Relaxed structures from a DFT study of Mn on Al's site at the antiphase boundary on (110) in AlAs (F-43m)

They can include metastable forms and reference structures, such as a clean host or a free molecule. Learned potentials proposed many of the starting structures, and made any amorphous part.

A guest at one site (Al107As108Mn, charge -1, net moment 5 μB), relaxed in r2SCAN:
216
Lattice="0 11.3577 0 -12.0466 0 0 0 0 36.3408" pbc="T T T"
Mn -10.04 3.038 0.917
Al -6.04 3.09 0.904
Al -1.992 3.089 0.904
As -8.006 4.505 0.889
As -4.016 4.472 0.889
As -0.027 4.505 0.889
Al -10.039 8.741 0.904
Al -6.026 8.749 0.904
Al -2.005 8.749 0.904
As -12.045 10.164 0.891
As -8.034 10.164 0.891
As -4.016 10.166 0.89
Al -12.031 0.217 2.908
Al -8.047 0.217 2.908
Al -4.016 0.237 2.886
As -6.032 1.638 2.918
As -2 1.637 2.918
Al -8.016 5.905 2.863
Al -4.016 5.906 2.876
Al -0.016 5.905 2.863
As -10.039 7.312 2.921
As -6.015 7.332 2.931
As -2.017 7.332 2.931
As -10.039 1.598 2.988
Al -10.039 3.067 4.921
Al -6.03 3.082 4.913
Al -2.002 3.082 4.913
As -12.044 4.489 4.87
As -8.035 4.489 4.87
As -4.016 4.483 4.873
Al -10.039 8.751 4.92
Al -6.012 8.755 4.935
Al -2.02 8.755 4.935
As -8.02 10.142 4.894
As -0.012 10.141 4.894
As -4.016 10.174 4.885
As -6.026 1.547 6.888
As -2.006 1.547 6.888
As -10.039 1.555 6.903
As -10.039 7.215 6.891
As -6.02 7.212 6.897
As -2.012 7.212 6.897
Al -12.043 0.086 6.977
Al -8.036 0.086 6.977
Al -4.016 0.092 6.98
Al -4.016 5.749 6.979
Al -8.032 5.754 6.973
Al 0 5.754 6.973
Al -12.044 4.172 8.962
Al -8.035 4.172 8.962
Al -4.016 4.166 8.961
Al -8.032 9.855 8.958
Al -4.016 9.854 8.959
Al 0 9.855 8.958
As -10.039 2.71 9.074
As -6.027 2.711 9.058
As -2.005 2.711 9.057
As -10.039 8.392 9.054
As -6.023 8.392 9.057
As -2.009 8.392 9.057
Al -10.039 1.179 11.024
Al -6.025 1.179 11.014
Al -2.007 1.179 11.014
Al -10.039 6.861 11.013
Al -6.023 6.861 11.015
Al -2.009 6.861 11.015
As -8.031 5.456 11.069
As -4.016 5.454 11.067
As -0.001 5.456 11.069
As -8.032 11.13 11.071
As -4.016 11.132 11.069
As 0 11.13 11.071
As -10.039 2.622 13.032
As -6.024 2.621 13.025
As -2.008 2.621 13.025
As -10.039 8.3 13.027
As -6.023 8.3 13.027
As -2.009 8.3 13.027
Al -8.032 4.041 13.057
Al -4.016 4.04 13.056
Al 0 4.041 13.057
Al -8.031 9.717 13.059
Al -4.016 9.719 13.058
Al -0.001 9.717 13.059
Al -10.039 1.203 15.045
Al -6.024 1.203 15.041
Al -2.008 1.203 15.041
Al -10.039 6.881 15.042
Al -6.023 6.881 15.043
Al -2.009 6.881 15.043
As -8.031 5.462 15.061
As -4.016 5.461 15.06
As -0.001 5.462 15.061
As -8.031 11.141 15.061
As -4.016 11.141 15.06
As 0 11.141 15.061
As -10.039 2.621 17.062
As -6.024 2.621 17.06
As -2.008 2.621 17.06
Al -8.031 4.043 17.059
Al -4.016 4.042 17.059
Al -0.001 4.043 17.059
As -10.039 8.3 17.06
As -6.023 8.3 17.061
As -2.009 8.3 17.061
Al -8.031 9.721 17.059
Al -4.016 9.722 17.059
Al -0.001 9.721 17.059
Al -10.039 1.202 19.076
Al -6.024 1.203 19.076
Al -2.008 1.203 19.076
As -8.031 5.462 19.061
As -4.016 5.462 19.06
As -0.001 5.462 19.061
Al -10.039 6.882 19.076
Al -6.023 6.882 19.076
Al -2.009 6.882 19.076
As -8.031 11.141 19.061
As -4.016 11.141 19.061
As 0 11.141 19.061
As -10.039 2.622 21.093
As -6.024 2.622 21.095
As -2.008 2.622 21.095
Al -8.031 4.04 21.06
Al -4.016 4.04 21.06
Al -0.001 4.04 21.06
As -10.039 8.3 21.095
As -6.023 8.3 21.095
As -2.009 8.3 21.095
Al -8.031 9.718 21.06
Al -4.016 9.719 21.06
Al -0.001 9.718 21.06
Al -10.039 1.181 23.1
Al -6.024 1.181 23.103
Al -2.008 1.181 23.103
As -8.031 5.454 23.051
As -4.016 5.453 23.052
As -0.001 5.454 23.051
Al -10.039 6.86 23.103
Al -6.023 6.86 23.102
Al -2.009 6.86 23.102
As -8.031 11.132 23.051
As -4.016 11.133 23.052
As -0.001 11.132 23.051
As -10.039 2.713 25.057
As -6.024 2.712 25.064
As -2.008 2.712 25.064
As -10.039 8.391 25.063
As -6.023 8.391 25.062
As -2.009 8.391 25.062
Al -8.032 4.174 25.158
Al -4.016 4.173 25.159
Al 0 4.174 25.158
Al -8.032 9.852 25.157
Al -4.016 9.853 25.158
Al 0 9.852 25.157
Al -8.032 0.08 27.14
Al -4.016 0.08 27.141
Al 0 0.08 27.14
Al -8.031 5.76 27.141
Al -4.016 5.758 27.142
Al -0.001 5.76 27.141
As -10.039 1.543 27.221
As -6.025 1.54 27.229
As -2.007 1.54 27.229
As -10.039 7.221 27.229
As -6.023 7.22 27.228
As -2.009 7.22 27.228
Al -10.039 3.076 29.187
Al -6.027 3.075 29.198
Al -2.005 3.075 29.198
As -8.032 4.483 29.239
As -4.016 4.476 29.237
As 0 4.483 29.239
Al -10.039 8.753 29.2
Al -6.023 8.753 29.198
Al -2.009 8.753 29.198
As -8.031 10.158 29.238
As -4.016 10.162 29.241
As -0.001 10.158 29.238
Al -12.044 0.217 31.237
Al -8.034 0.217 31.237
Al -4.016 0.228 31.235
As -10.039 1.637 31.175
As -6.027 1.639 31.198
As -2.005 1.639 31.198
Al -8.032 5.891 31.245
Al -4.016 5.888 31.238
Al 0 5.891 31.245
As -10.039 7.309 31.196
As -6.02 7.306 31.191
As -2.012 7.306 31.191
Al -10.039 3.035 33.222
Al -6.03 3.061 33.23
Al -2.002 3.061 33.23
As -12.041 4.477 33.239
As -8.037 4.477 33.239
As -4.016 4.474 33.236
Al -10.039 8.732 33.224
Al -6.014 8.739 33.209
Al -2.019 8.739 33.209
As -8.023 10.139 33.219
As -0.009 10.139 33.219
As -4.016 10.168 33.226
Al -12.028 0.219 35.216
Al -8.05 0.219 35.216
Al -4.016 0.236 35.234
As -10.039 1.608 35.185
As -6.033 1.639 35.237
As -1.999 1.639 35.237
Al -4.016 5.905 35.241
As -10.039 7.314 35.231
As -6.016 7.334 35.221
As -2.016 7.334 35.221
Al -8.017 5.901 35.253
Al -0.015 5.901 35.253

A guest at one site (Al107As108Mn, charge -1, net moment 5 μB), relaxed in r2SCAN:
216
Lattice="0 11.3577 0 -12.0466 0 0 0 0 36.3408" pbc="T T T"
Al -10.04 3.049 0.924
Al -6.023 3.047 0.913
Al -2.007 3.049 0.924
As -8.028 4.467 0.887
As -4.019 4.467 0.887
As 0 4.47 0.894
Al -10.043 8.734 0.914
Al -6.024 8.746 0.91
Al -2.004 8.734 0.914
As -8.036 10.157 0.894
As -4.011 10.157 0.894
As 0 10.157 0.871
Al -8.038 0.222 2.905
Al -4.009 0.222 2.905
Al 0 0.198 2.898
As -10.044 1.638 2.94
As -6.023 1.633 2.93
As -2.002 1.638 2.94
Al -8.021 5.903 2.883
Al -4.026 5.903 2.883
Al 0 5.895 2.9
As -10.031 7.303 2.917
As -6.024 7.331 2.92
As -2.017 7.303 2.917
As 0 10.119 4.836
Al -6.024 3.082 4.941
As -8.019 4.5 4.872
As -4.028 4.501 4.872
As 0 4.478 4.885
Al -10.052 8.754 4.926
Al -6.023 8.772 4.938
Al -1.994 8.754 4.926
As -8.039 10.162 4.891
As -4.007 10.163 4.891
Al -10.021 3.087 4.959
Al -2.026 3.087 4.959
Mn 0 0.129 6.912
As -6.024 1.534 6.891
As -10.013 1.578 6.904
As -2.034 1.578 6.904
As -10.037 7.222 6.898
As -6.023 7.229 6.896
As -2.01 7.222 6.898
Al -8.049 0.11 6.99
Al -3.999 0.11 6.99
Al -8.031 5.769 6.986
Al -4.016 5.768 6.986
Al 0 5.765 6.987
Al -0.001 9.879 8.879
Al -8.026 4.181 8.972
Al -4.021 4.181 8.972
Al 0 4.17 8.966
Al -8.049 9.849 8.954
Al -3.999 9.849 8.954
As -10.025 2.735 9.065
As -6.023 2.713 9.052
As -2.022 2.735 9.066
As -10.048 8.384 9.069
As -6.024 8.407 9.058
As -2 8.383 9.069
Al -10.053 1.177 11.003
Al -6.023 1.174 11.008
Al -1.993 1.177 11.003
Al -10.031 6.851 11.01
Al -6.024 6.87 11.018
Al -2.017 6.85 11.011
As -8.019 5.454 11.082
As -4.029 5.454 11.082
As 0 5.455 11.073
As -8.036 11.135 11.064
As -4.01 11.135 11.064
As 0 11.114 11.051
As -10.04 2.617 13.023
As -6.024 2.61 13.027
As -2.007 2.617 13.023
As -10.041 8.3 13.022
As -6.023 8.31 13.029
As -2.006 8.3 13.022
Al 0 9.727 13.047
Al -8.029 4.03 13.057
Al -4.019 4.03 13.057
Al 0 4.036 13.053
Al -8.036 9.721 13.051
Al -4.011 9.721 13.051
Al -10.042 1.202 15.038
Al -6.024 1.196 15.04
Al -2.005 1.202 15.038
Al -10.039 6.882 15.034
Al -6.023 6.881 15.035
Al -2.008 6.882 15.034
As -8.031 5.461 15.059
As -4.016 5.461 15.059
As 0 5.462 15.059
As -8.034 11.14 15.061
As -4.013 11.14 15.061
As 0 11.138 15.065
As -10.039 2.622 17.061
As -6.024 2.62 17.06
As -2.008 2.622 17.061
Al -8.031 4.043 17.054
Al -4.016 4.043 17.054
Al 0 4.044 17.054
As -10.04 8.298 17.06
As -6.024 8.299 17.06
As -2.008 8.298 17.06
Al -8.033 9.72 17.054
Al -4.015 9.72 17.054
Al 0 9.721 17.057
Al -10.039 1.203 19.07
Al -6.024 1.202 19.07
Al -2.008 1.203 19.07
As -8.031 5.462 19.061
As -4.016 5.462 19.061
As 0 5.462 19.061
Al -10.039 6.881 19.071
Al -6.024 6.882 19.071
Al -2.008 6.881 19.071
As -8.032 11.141 19.06
As -4.016 11.141 19.06
As 0 11.141 19.063
As -10.039 2.622 21.095
As -6.024 2.621 21.095
As -2.008 2.622 21.095
Al -8.031 4.04 21.056
Al -4.016 4.04 21.056
Al 0 4.04 21.056
As -10.039 8.301 21.095
As -6.024 8.301 21.095
As -2.008 8.301 21.095
Al -8.032 9.719 21.056
Al -4.016 9.719 21.056
Al 0 9.719 21.057
Al -10.039 1.181 23.098
Al -6.024 1.181 23.098
Al -2.008 1.181 23.098
As -8.031 5.454 23.052
As -4.016 5.454 23.052
As 0 5.454 23.052
Al -10.039 6.86 23.098
Al -6.024 6.86 23.098
Al -2.008 6.86 23.098
As -8.031 11.132 23.052
As -4.016 11.132 23.052
As 0 11.133 23.052
As -10.039 2.713 25.063
As -6.024 2.713 25.063
As -2.008 2.713 25.063
As -10.039 8.392 25.063
As -6.024 8.392 25.063
As -2.008 8.392 25.063
Al -8.031 4.174 25.154
Al -4.016 4.174 25.154
Al 0 4.174 25.154
Al -8.031 9.853 25.154
Al -4.016 9.853 25.154
Al 0 9.853 25.154
Al -8.032 0.081 27.138
Al -4.016 0.081 27.138
Al 0 0.081 27.135
Al -8.031 5.759 27.138
Al -4.016 5.759 27.138
Al 0 5.759 27.138
As -10.039 1.542 27.228
As -6.024 1.541 27.228
As -2.008 1.542 27.228
As -10.039 7.22 27.228
As -6.024 7.221 27.228
As -2.008 7.22 27.228
Al -10.039 3.074 29.195
Al -6.024 3.073 29.195
Al -2.008 3.074 29.195
As -8.031 4.48 29.239
As -4.016 4.48 29.239
As 0 4.48 29.24
Al -10.039 8.753 29.194
Al -6.024 8.753 29.195
Al -2.008 8.753 29.194
As -8.032 10.159 29.24
As -4.016 10.159 29.24
As 0 10.159 29.235
Al -8.032 0.215 31.237
Al -4.015 0.215 31.237
Al 0 0.216 31.231
As -10.039 1.634 31.197
As -6.024 1.632 31.197
As -2.008 1.634 31.197
Al -8.031 5.894 31.235
Al -4.016 5.894 31.235
Al 0 5.894 31.236
As -10.039 7.311 31.195
As -6.024 7.313 31.196
As -2.008 7.311 31.195
Al -10.039 3.054 33.223
Al -6.024 3.052 33.222
Al -2.008 3.054 33.223
As -8.03 4.473 33.23
As -4.017 4.473 33.23
As 0 4.473 33.231
Al -10.04 8.73 33.221
Al -6.024 8.732 33.222
Al -2.008 8.73 33.221
As -8.032 10.15 33.232
As -4.015 10.15 33.232
As 0 10.15 33.221
Al -8.035 0.214 35.238
Al -4.012 0.214 35.238
Al 0 0.214 35.225
As -10.04 1.638 35.232
As -6.024 1.631 35.229
As -2.007 1.638 35.232
Al -8.031 5.892 35.238
Al -4.016 5.892 35.238
Al 0 5.891 35.241
As -10.039 7.313 35.231
As -6.024 7.316 35.233
As -2.008 7.313 35.231

A guest at one site (Al107As108Mn, charge -1, net moment 5 μB), relaxed in r2SCAN:
216
Lattice="0 11.3577 0 -12.0466 0 0 0 0 36.3408" pbc="T T T"
Al -10.04 3.038 0.91
Al -6.03 3.061 0.92
Al -2.003 3.061 0.92
As -12.042 4.478 0.896
As -8.037 4.478 0.896
As -4.016 4.476 0.895
Al -10.04 8.734 0.911
Al -6.014 8.742 0.897
Al -2.019 8.742 0.897
As -8.024 10.142 0.877
As -0.009 10.142 0.877
As -4.016 10.17 0.883
Al -12.025 0.224 2.872
Al -8.054 0.224 2.872
Al -4.016 0.234 2.894
As -10.039 1.618 2.881
As -6.032 1.636 2.929
As -2 1.636 2.929
Al -8.015 5.908 2.906
Al -4.016 5.909 2.898
Al -0.017 5.908 2.906
As -10.04 7.314 2.922
As -6.015 7.337 2.912
As -2.017 7.337 2.911
Al -6.039 3.11 4.926
Al -1.994 3.11 4.926
As -8.004 4.513 4.871
As -4.017 4.479 4.877
As -0.03 4.513 4.872
Al -10.039 8.759 4.928
Al -6.03 8.766 4.932
Al -2.002 8.766 4.932
As -12.043 10.172 4.88
As -8.036 10.172 4.88
As -4.016 10.167 4.883
Mn -10.04 3.06 4.951
As -6.033 1.546 6.883
As -1.999 1.546 6.883
As -10.039 7.214 6.889
As -6.025 7.227 6.902
As -2.006 7.227 6.902
Al -12.036 0.077 7
Al -8.043 0.078 7
Al -4.016 0.101 6.98
As -10.039 1.519 6.954
Al -8.024 5.754 6.96
Al -4.016 5.767 6.973
Al -0.007 5.754 6.96
Al -12.033 4.167 8.953
Al -8.046 4.167 8.953
Al -4.016 4.17 8.953
Al -8.016 9.837 8.963
Al -0.017 9.837 8.963
Al -4.017 9.863 8.963
As -10.039 2.695 9.1
As -6.027 2.714 9.051
As -2.004 2.714 9.051
As -10.04 8.392 9.051
As -6.008 8.389 9.071
As -2.025 8.389 9.071
Al -10.039 1.18 11.041
Al -6.027 1.182 11.01
Al -2.005 1.182 11.009
Al -10.04 6.859 11.007
Al -6.019 6.851 11.018
Al -2.013 6.851 11.018
As -4.016 5.441 11.071
As -8.031 5.452 11.065
As -0.001 5.452 11.065
As -8.032 11.129 11.071
As -4.016 11.14 11.073
As 0 11.129 11.071
As -10.039 2.622 13.049
As -6.027 2.62 13.027
As -2.005 2.62 13.027
As -10.039 8.299 13.024
As -6.022 8.298 13.028
As -2.01 8.298 13.028
Al -8.033 4.041 13.055
Al -4.016 4.032 13.058
Al 0.001 4.041 13.055
Al -8.03 9.716 13.056
Al -4.016 9.718 13.055
Al -0.002 9.716 13.055
Al -6.026 1.201 15.039
Al -2.007 1.201 15.039
Al -10.039 6.882 15.038
Al -6.023 6.881 15.041
Al -2.009 6.881 15.041
Al -10.039 1.201 15.053
As -8.031 5.463 15.062
As -4.016 5.459 15.061
As -0.001 5.463 15.062
As -8.032 11.138 15.063
As -4.016 11.141 15.061
As 0 11.138 15.063
As -10.039 2.622 17.07
As -6.024 2.62 17.061
As -2.008 2.62 17.061
Al -8.032 4.043 17.057
Al -4.016 4.041 17.057
Al -0.001 4.043 17.057
As -10.039 8.299 17.061
As -6.023 8.299 17.063
As -2.009 8.299 17.063
Al -8.031 9.72 17.058
Al -4.016 9.722 17.057
Al -0.001 9.72 17.058
Al -10.04 1.202 19.078
Al -6.024 1.203 19.073
Al -2.008 1.203 19.073
As -8.031 5.463 19.062
As -4.016 5.461 19.061
As -0.001 5.462 19.062
Al -10.04 6.881 19.073
Al -6.023 6.881 19.074
Al -2.009 6.881 19.074
As -8.032 11.141 19.062
As -4.016 11.142 19.061
As -0.001 11.141 19.062
As -10.04 2.623 21.098
As -6.024 2.622 21.095
As -2.008 2.622 21.095
Al -8.032 4.041 21.058
Al -4.016 4.04 21.058
Al -0.001 4.041 21.058
As -10.04 8.301 21.095
As -6.024 8.301 21.096
As -2.009 8.301 21.096
Al -8.032 9.719 21.058
Al -4.016 9.72 21.058
Al -0.001 9.719 21.058
Al -10.04 1.181 23.1
Al -6.024 1.181 23.1
Al -2.008 1.181 23.1
As -8.032 5.455 23.052
As -4.016 5.454 23.052
As -0.001 5.455 23.052
Al -10.04 6.86 23.1
Al -6.024 6.86 23.1
Al -2.009 6.86 23.1
As -8.032 11.133 23.052
As -4.016 11.133 23.052
As -0.001 11.133 23.052
As -10.04 2.714 25.061
As -6.024 2.713 25.063
As -2.008 2.713 25.063
As -10.04 8.392 25.063
As -6.024 8.392 25.063
As -2.009 8.392 25.063
Al -8.032 4.175 25.155
Al -4.016 4.174 25.155
Al -0.001 4.175 25.155
Al -8.032 9.853 25.155
Al -4.016 9.854 25.155
Al -0.001 9.853 25.155
Al -8.032 0.082 27.138
Al -4.016 0.082 27.138
Al -0.001 0.082 27.138
Al -8.032 5.76 27.138
Al -4.016 5.759 27.138
Al -0.001 5.76 27.138
As -10.04 1.543 27.225
As -6.024 1.543 27.228
As -2.008 1.543 27.228
As -10.04 7.221 27.227
As -6.024 7.221 27.227
As -2.009 7.221 27.227
Al -10.04 3.076 29.19
Al -6.025 3.075 29.195
Al -2.008 3.075 29.195
As -8.032 4.482 29.238
As -4.016 4.48 29.239
As -0.001 4.482 29.238
Al -10.04 8.754 29.194
Al -6.023 8.754 29.194
Al -2.009 8.754 29.194
As -8.031 10.159 29.237
As -4.016 10.161 29.238
As -0.001 10.159 29.237
Al -8.032 0.215 31.234
Al -4.016 0.217 31.236
Al 0 0.215 31.234
As -10.04 1.633 31.185
As -6.025 1.634 31.195
As -2.008 1.634 31.195
Al -8.031 5.897 31.236
Al -4.016 5.895 31.237
Al -0.001 5.897 31.236
As -10.04 7.314 31.194
As -6.023 7.313 31.193
As -2.01 7.314 31.193
Al -10.04 3.055 33.208
Al -6.027 3.055 33.221
Al -2.006 3.055 33.221
As -8.033 4.476 33.227
As -4.016 4.47 33.227
As 0 4.476 33.227
Al -10.04 8.733 33.223
Al -6.023 8.733 33.22
Al -2.009 8.733 33.22
As -8.031 10.152 33.227
As -4.016 10.155 33.23
As -0.001 10.152 33.227
Al -12.044 0.217 35.235
Al -8.035 0.217 35.235
Al -4.016 0.229 35.232
As -10.04 1.641 35.209
As -6.028 1.642 35.231
As -2.005 1.642 35.231
Al -8.032 5.89 35.242
Al -4.016 5.888 35.236
Al -0.001 5.89 35.242
As -10.04 7.312 35.229
As -6.021 7.31 35.224
As -2.012 7.31 35.224

A guest at one site (Al107As108Mn, charge -1, net moment 5 μB), relaxed in r2SCAN:
216
Lattice="0 11.3577 0 -12.0466 0 0 0 0 36.3408" pbc="T T T"
As 0 10.116 0.848
Al -10.025 3.061 0.93
Al -6.023 3.064 0.916
Al -2.021 3.061 0.93
As -8.023 4.491 0.881
As -4.023 4.491 0.881
As 0 4.472 0.891
Al -10.056 8.735 0.889
Al -1.991 8.735 0.889
Al -6.023 8.755 0.907
As -8.04 10.156 0.897
As -4.007 10.156 0.897
Mn 0 0.218 2.881
Al -8.046 0.25 2.89
Al -4.001 0.251 2.89
As -6.024 1.633 2.925
As -10.008 1.669 2.927
As -2.039 1.669 2.927
Al -8.033 5.911 2.886
Al -4.014 5.911 2.886
Al 0 5.902 2.887
As -10.04 7.322 2.922
As -6.023 7.326 2.921
As -2.006 7.322 2.922
Al -10.021 3.088 4.904
Al -6.023 3.087 4.919
Al -2.026 3.088 4.904
As -8.02 4.505 4.89
As -4.026 4.505 4.89
As 0 4.481 4.878
Al -10.059 8.755 4.943
Al -6.023 8.775 4.923
Al -1.988 8.755 4.943
As 0 10.132 4.92
As -8.041 10.161 4.872
As -4.006 10.161 4.872
As -10.044 1.546 6.88
As -6.024 1.54 6.885
As -2.003 1.546 6.88
As -10.028 7.205 6.903
As -6.023 7.238 6.898
As -2.019 7.205 6.903
Al -8.039 0.085 6.968
Al -4.008 0.085 6.968
Al 0 0.07 6.981
Al -8.016 5.765 6.992
Al -4.031 5.765 6.992
Al 0 5.757 6.975
Al -8.025 4.165 8.962
Al -4.021 4.165 8.961
Al 0 4.169 8.956
Al -8.036 9.858 8.956
Al -4.011 9.858 8.956
Al 0 9.865 8.972
As -10.037 2.71 9.051
As -6.023 2.7 9.057
As -2.009 2.71 9.051
As -10.041 8.394 9.058
As -6.023 8.405 9.063
As -2.006 8.394 9.058
Al -10.04 1.183 11.012
Al -6.023 1.174 11.015
Al -2.006 1.183 11.012
Al -10.039 6.861 11.012
Al -6.023 6.862 11.012
Al -2.007 6.861 11.012
As -8.03 5.454 11.067
As -4.016 5.454 11.067
As 0 5.454 11.065
As -8.034 11.132 11.07
As -4.012 11.132 11.07
As 0 11.134 11.084
As -10.039 2.623 13.025
As -6.023 2.621 13.024
As -2.008 2.623 13.025
As -10.039 8.298 13.028
As -6.023 8.301 13.026
As -2.007 8.298 13.028
Al -8.031 4.041 13.055
Al -4.016 4.041 13.055
Al 0 4.041 13.054
Al -8.033 9.717 13.056
Al -4.014 9.717 13.056
Al 0 9.718 13.065
Al -10.039 1.203 15.04
Al -6.023 1.203 15.039
Al -2.008 1.203 15.04
Al -10.039 6.88 15.042
Al -6.023 6.882 15.041
Al -2.008 6.88 15.042
As -8.03 5.462 15.061
As -4.016 5.462 15.061
As 0 5.462 15.06
As -8.031 11.141 15.06
As -4.015 11.141 15.06
As 0 11.142 15.066
As -10.039 2.621 17.061
As -6.023 2.62 17.06
As -2.008 2.621 17.061
Al -8.031 4.042 17.057
Al -4.016 4.042 17.057
Al 0 4.042 17.057
As -10.039 8.3 17.061
As -6.023 8.3 17.061
As -2.008 8.3 17.061
Al -8.031 9.722 17.057
Al -4.015 9.722 17.057
Al 0 9.721 17.061
Al -10.039 1.203 19.074
Al -6.023 1.202 19.074
Al -2.008 1.203 19.074
As -8.031 5.462 19.061
As -4.016 5.462 19.061
As 0 5.462 19.06
Al -10.039 6.881 19.074
Al -6.023 6.882 19.074
Al -2.008 6.881 19.074
As -8.031 11.141 19.061
As -4.015 11.141 19.061
As 0 11.141 19.062
As -10.039 2.622 21.095
As -6.023 2.621 21.095
As -2.008 2.622 21.095
Al -8.031 4.04 21.059
Al -4.016 4.04 21.059
Al 0 4.04 21.059
As -10.039 8.3 21.095
As -6.023 8.3 21.095
As -2.008 8.3 21.095
Al -8.031 9.718 21.059
Al -4.015 9.718 21.059
Al 0 9.718 21.059
As 0 11.132 23.05
Al -10.039 1.181 23.101
Al -6.023 1.18 23.101
Al -2.008 1.181 23.101
As -8.031 5.453 23.051
As -4.016 5.453 23.051
As 0 5.453 23.051
Al -10.039 6.859 23.101
Al -6.023 6.86 23.101
Al -2.008 6.859 23.101
As -8.031 11.132 23.052
As -4.015 11.132 23.052
As -10.038 2.712 25.063
As -6.023 2.711 25.063
As -2.008 2.712 25.063
As -10.039 8.391 25.062
As -6.023 8.391 25.063
As -2.008 8.391 25.062
Al -8.03 4.173 25.156
Al -4.016 4.173 25.156
Al 0 4.173 25.157
Al -8.031 9.852 25.157
Al -4.015 9.852 25.157
Al 0 9.852 25.153
Al -8.032 0.079 27.14
Al -4.015 0.079 27.14
Al 0 0.081 27.134
Al -8.03 5.758 27.139
Al -4.016 5.758 27.139
Al 0 5.758 27.14
As -10.039 1.541 27.228
As -6.023 1.54 27.228
As -2.008 1.541 27.228
As -10.039 7.218 27.227
As -6.023 7.22 27.228
As -2.008 7.218 27.227
Al -10.038 3.074 29.198
Al -6.023 3.072 29.197
Al -2.008 3.074 29.198
As -8.03 4.48 29.238
As -4.017 4.48 29.238
As 0 4.48 29.239
Al -10.039 8.751 29.195
Al -6.023 8.752 29.197
Al -2.007 8.751 29.195
As -8.032 10.157 29.239
As -4.015 10.157 29.239
As 0 10.157 29.229
Al -8.034 0.215 31.238
Al -4.012 0.215 31.238
Al 0 0.214 31.225
As -10.04 1.634 31.195
As -6.023 1.627 31.193
As -2.007 1.634 31.195
Al -8.03 5.893 31.238
Al -4.016 5.893 31.238
Al 0 5.892 31.24
As -10.038 7.31 31.193
As -6.023 7.313 31.197
As -2.008 7.31 31.193
Al -10.039 3.048 33.231
Al -6.023 3.046 33.222
Al -2.007 3.048 33.231
As -8.028 4.465 33.225
As -4.019 4.465 33.225
As 0 4.468 33.23
Al -10.042 8.733 33.221
Al -6.023 8.744 33.219
Al -2.005 8.733 33.221
As -8.035 10.156 33.233
As -4.012 10.156 33.233
As 0 10.155 33.211
Al -8.038 0.219 35.245
Al -4.009 0.219 35.245
Al 0 0.191 35.241
As -10.045 1.637 35.241
As -6.023 1.635 35.236
As -2.001 1.637 35.241
Al -8.021 5.897 35.224
Al -4.026 5.897 35.224
Al 0 5.891 35.238
As -10.03 7.3 35.217
As -6.023 7.329 35.225
As -2.017 7.3 35.217
